Relaxed point defects in CsGaBi (P4/nmm)

Each is one defect in a periodic cell, named by the atoms that it adds and removes. Nearby atoms may have rearranged, and its site needn't be the most stable one. Unless it was free, the lattice is the bulk crystal's, which may come from another functional.

One interstitial H atom (Bi12Cs12Ga12H), relaxed in r2SCAN+rVV10 with the lattice free:
37
Lattice="5.4271 -0.0001 8.3153 5.5106 0.0002 -8.3656 -0.0002 14.8394 0.0003" pbc="T T T"
Cs 6.818 1.301 -5.661
Cs 6.818 6.111 -5.661
Cs 6.834 11.126 -5.549
Cs 4.156 3.706 -2.852
Cs 4.085 8.65 -2.806
Cs 4.085 13.602 -2.806
Bi 6.882 1.201 -1.481
Bi 6.882 6.211 -1.481
Bi 1.313 1.258 -1.372
Bi 1.313 6.154 -1.372
Bi 1.304 11.126 -1.401
Bi 6.855 11.126 -1.427
Ga 4.138 1.181 -0.208
Ga 9.534 1.292 -0.162
Ga 9.534 6.12 -0.161
Ga 4.138 6.231 -0.208
Ga 4.081 11.126 -0.191
Ga 9.553 11.126 -0.175
Ga 1.77 3.706 -0.073
Ga 6.756 3.706 -0.044
Ga 6.816 8.676 0.117
Ga 6.816 13.576 0.117
Ga 1.361 8.676 0.173
Ga 1.361 13.575 0.174
H 0.904 3.706 1.287
Bi 4.255 3.706 1.336
Bi 9.541 8.636 1.345
Bi 9.541 13.615 1.345
Bi 9.166 3.706 1.381
Bi 4.09 8.676 1.391
Bi 4.09 13.576 1.391
Cs 6.759 1.153 2.799
Cs 6.759 6.259 2.799
Cs 6.842 11.126 2.779
Cs 4.056 3.706 5.495
Cs 4.05 8.627 5.543
Cs 4.05 13.624 5.543

One Bi vacancy (Bi15Cs16Ga16), relaxed in r2SCAN+rVV10:
47
Lattice="0 10.416 -8.3229 10.416 0 -8.3229 0 -10.416 -8.3229" pbc="T T T"
Cs 9.085 -1.331 -19.469
Cs 9.085 3.935 -19.469
Bi 6.51 -3.906 -18.052
Bi 6.485 1.302 -18.08
Ga 9.375 1.302 -16.963
Ga 9.138 -3.865 -16.67
Ga 6.551 -1.278 -16.67
Ga 3.926 1.302 -16.657
Ga 6.551 3.882 -16.67
Ga 9.138 6.469 -16.67
Bi 9.101 -6.497 -15.285
Bi 3.919 -1.315 -15.285
Bi 9.153 -1.263 -15.308
Bi 3.919 3.919 -15.285
Bi 9.153 3.867 -15.308
Bi 9.101 9.101 -15.285
Cs 6.449 -9.114 -13.933
Cs 1.302 -3.967 -13.933
Cs 6.51 -3.906 -13.929
Cs 1.302 1.302 -13.927
Cs 6.571 1.302 -13.933
Cs 6.51 6.51 -13.929
Cs 3.914 -6.502 -11.108
Cs 3.935 -1.331 -11.146
Cs 9.106 -1.31 -11.108
Cs 3.935 3.935 -11.146
Cs 9.106 3.914 -11.108
Cs 3.914 9.106 -11.108
Bi 1.302 -3.932 -9.757
Bi 6.536 1.302 -9.757
Bi 1.302 6.536 -9.757
Bi 1.302 -9.114 -9.708
Bi 6.51 -3.906 -9.729
Ga 1.302 -1.041 -8.64
Ga 3.645 1.302 -8.64
Ga 1.302 3.645 -8.64
Ga 1.302 -6.49 -8.334
Ga 3.882 -3.865 -8.347
Ga 6.469 -1.278 -8.347
Ga 9.094 1.302 -8.334
Ga 6.469 3.882 -8.347
Ga 3.882 6.469 -8.347
Ga 1.302 9.094 -8.334
Bi 3.867 -1.263 -6.985
Bi 3.867 3.867 -6.985
Cs 1.302 -3.845 -5.61
Cs 1.302 1.302 -5.555
